Relaxed structures: Pca21 ZrO2(100) on I222 Ag2BaSnSe4(001)

2 cells of ZrO2(100) on 1 of Ag2BaSnSe4(001), with [01-1] along [100]; the film is strained by +4.2% and −0.5% in the plane and −1.1% along its normal. The learned potential PET-MAD placed the film on the substrate, for up to three pairs of terminations. DFT then relaxed up to 6 Å on each side of the interface, with the rest of the substrate held and the rest of the film rigid, and the same atoms of each slab alone.

The interface (12 Ag, 6 Ba, 56 O, 24 Se, 6 Sn and 28 Zr atoms), relaxed in r2SCAN+rVV10:
132
Lattice="7.139 0 0 0 7.4785 0 0 0 56" pbc="T T F"
Se 5.136 1.505 6.683
Se 1.985 5.999 6.681
Ag 7.13 0.016 6.833
Sn 3.562 0.009 8.006
Ba 7.136 3.743 8.294
Se 2.142 1.494 9.561
Se 4.992 6.001 9.55
Ag 0.001 0.003 9.757
Ag 3.571 3.747 10.796
Se 5.676 2.244 10.89
Se 1.458 5.241 10.889
Ba 3.57 0 12.323
Sn 0 3.739 12.323
Se 1.465 2.261 13.776
Ag 3.57 3.739 13.815
Se 5.674 5.218 13.776
Ag 0 0 15.006
Se 5.034 1.479 15.045
Se 2.105 6 15.045
Sn 3.57 0 16.498
Ba 0 3.739 16.498
Ag 0 0 17.989
Se 2.105 1.479 17.95
Se 5.034 6 17.95
Se 5.674 2.261 19.219
Ag 3.57 3.739 19.18
Se 1.465 5.218 19.219
Ba 3.57 0 20.672
Sn 0 3.739 20.672
Se 1.465 2.261 22.125
Se 5.674 5.218 22.125
Ag 3.57 3.739 22.164
Ag 0 0 23.355
Se 5.034 1.479 23.394
Se 2.105 6 23.394
Sn 3.57 0 24.847
Ba 0 3.739 24.847
Se 2.037 1.496 26.194
Se 5.022 5.939 26.232
Ag 7.092 7.465 26.837
Ag 3.563 3.682 26.956
Se 5.699 2.315 27.743
Se 1.466 5.122 27.893
Ba 3.54 0.092 28.791
Sn 7.06 3.706 29.489
Ag 3.269 3.962 29.681
Se 5.451 5.613 30.051
Se 1.443 1.761 30.218
O 3.412 0.039 31.557
O 6.998 3.794 31.622
O 6.568 0.186 31.984
O 3.118 3.955 31.955
Zr 3.221 1.853 32.505
Zr 6.768 5.69 32.521
Zr 3.303 5.781 32.736
Zr 6.889 1.958 32.754
O 4.964 2.421 33.305
O 1.399 6.2 33.317
O 1.623 2.039 33.736
O 5.17 5.799 33.742
O 3.365 0.182 34.154
O 6.923 3.911 34.167
O 6.749 0.652 34.573
O 3.162 4.398 34.553
Zr 5.097 3.842 35.134
Zr 1.543 0.106 35.153
Zr 5.023 0.011 35.425
Zr 1.447 3.752 35.413
O 4.518 2.058 35.971
O 0.949 5.801 35.973
O 1.401 1.824 36.418
O 4.97 5.564 36.414
O 6.739 3.694 36.731
O 3.173 7.432 36.724
O 6.273 0.201 37.172
O 2.704 3.94 37.172
Zr 3.241 1.853 37.716
Zr 6.811 5.592 37.716
Zr 6.907 1.983 38.023
Zr 3.338 5.723 38.023
O 4.941 2.575 38.6
O 1.371 6.314 38.6
O 1.622 2.079 39.083
O 5.192 5.818 39.083
O 3.408 0.21 39.284
O 6.977 3.95 39.284
O 6.725 0.706 39.768
O 3.156 4.445 39.768
Zr 1.552 0.112 40.343
Zr 5.122 3.852 40.343
Zr 1.458 3.723 40.652
Zr 5.027 7.463 40.652
O 4.491 2.07 41.196
O 0.921 5.809 41.196
O 1.387 1.814 41.682
O 4.957 5.553 41.682
O 6.741 3.683 41.902
O 3.171 7.422 41.902
O 6.273 0.201 42.389
O 2.704 3.94 42.389
Zr 3.241 1.853 42.932
Zr 6.811 5.592 42.932
Zr 6.907 1.983 43.239
Zr 3.338 5.723 43.239
O 4.941 2.575 43.817
O 1.371 6.314 43.817
O 1.609 2.096 44.231
O 5.179 5.836 44.231
O 3.392 0.216 44.595
O 6.961 3.956 44.595
O 6.751 0.636 44.951
O 3.182 4.376 44.951
Zr 1.518 0.113 45.61
Zr 5.088 3.852 45.61
Zr 5.044 0.01 45.852
Zr 1.475 3.749 45.852
O 4.775 2.032 46.494
O 1.206 5.771 46.494
O 1.452 1.883 46.749
O 5.021 5.622 46.749
O 3.258 0.027 47.353
O 6.827 3.766 47.353
O 6.6 0.108 47.548
O 3.031 3.848 47.548
Zr 3.248 1.941 48.263
Zr 6.885 1.943 48.344
Zr 3.316 5.682 48.344
Zr 6.818 5.68 48.263
O 5.026 1.998 49.192
O 1.456 5.738 49.192
O 1.48 1.908 49.323
O 5.05 5.647 49.323

The strained slab of Pca21 ZrO2(100) alone (56 O and 28 Zr atoms), relaxed in r2SCAN+rVV10:
84
Lattice="7.139 0 0 0 7.4785 0 0 0 30.72" pbc="T T F"
O 3.17 0.938 6.545
O 6.977 3.814 6.554
O 3.213 4.656 6.589
O 6.586 0.129 6.663
Zr 3.126 2.829 7.426
Zr 6.801 5.606 7.442
Zr 3.282 6.582 7.383
Zr 6.765 1.922 7.508
O 4.965 2.584 8.187
O 1.412 6.322 8.173
O 1.435 2.242 8.507
O 5.038 6.005 8.461
O 3.279 0.256 9.135
O 6.848 4.214 9.117
O 3.119 4.057 9.289
O 6.682 0.682 9.356
Zr 1.459 0.128 10.022
Zr 5.041 3.85 10.017
Zr 4.975 0.03 10.276
Zr 1.37 3.75 10.276
O 4.554 2.061 10.871
O 0.979 5.826 10.862
O 4.918 5.582 11.243
O 1.357 1.847 11.266
O 6.71 3.71 11.609
O 3.147 7.462 11.625
O 6.25 0.216 12.031
O 2.68 3.955 12.031
Zr 3.217 1.867 12.575
Zr 6.787 5.607 12.575
Zr 6.883 1.998 12.882
Zr 3.314 5.737 12.882
O 4.917 2.589 13.459
O 1.347 6.328 13.459
O 1.598 2.093 13.941
O 5.168 5.833 13.941
O 3.384 0.225 14.143
O 6.954 3.964 14.143
O 6.701 0.72 14.627
O 3.132 4.46 14.627
Zr 1.528 0.127 15.202
Zr 5.098 3.866 15.202
Zr 1.434 3.738 15.511
Zr 5.003 7.477 15.511
O 4.467 2.085 16.055
O 0.897 5.824 16.055
O 1.363 1.828 16.541
O 4.933 5.567 16.541
O 6.717 3.698 16.761
O 3.147 7.437 16.761
O 6.25 0.216 17.248
O 2.68 3.955 17.248
Zr 3.217 1.867 17.791
Zr 6.787 5.607 17.791
Zr 6.883 1.998 18.098
Zr 3.314 5.737 18.098
O 4.917 2.589 18.676
O 1.347 6.328 18.676
O 1.585 2.111 19.09
O 5.155 5.85 19.09
O 3.368 0.231 19.454
O 6.937 3.97 19.454
O 6.727 0.651 19.809
O 3.158 4.39 19.809
Zr 1.494 0.128 20.468
Zr 5.064 3.867 20.468
Zr 5.02 0.024 20.711
Zr 1.451 3.763 20.711
O 4.751 2.047 21.353
O 1.182 5.786 21.353
O 1.428 1.897 21.608
O 4.998 5.637 21.608
O 3.234 0.042 22.212
O 6.803 3.781 22.212
O 6.576 0.123 22.407
O 3.007 3.862 22.407
Zr 3.225 1.956 23.121
Zr 6.794 5.695 23.121
Zr 6.861 1.958 23.203
Zr 3.292 5.697 23.203
O 5.002 2.013 24.051
O 1.433 5.752 24.051
O 1.457 1.923 24.182
O 5.026 5.662 24.182
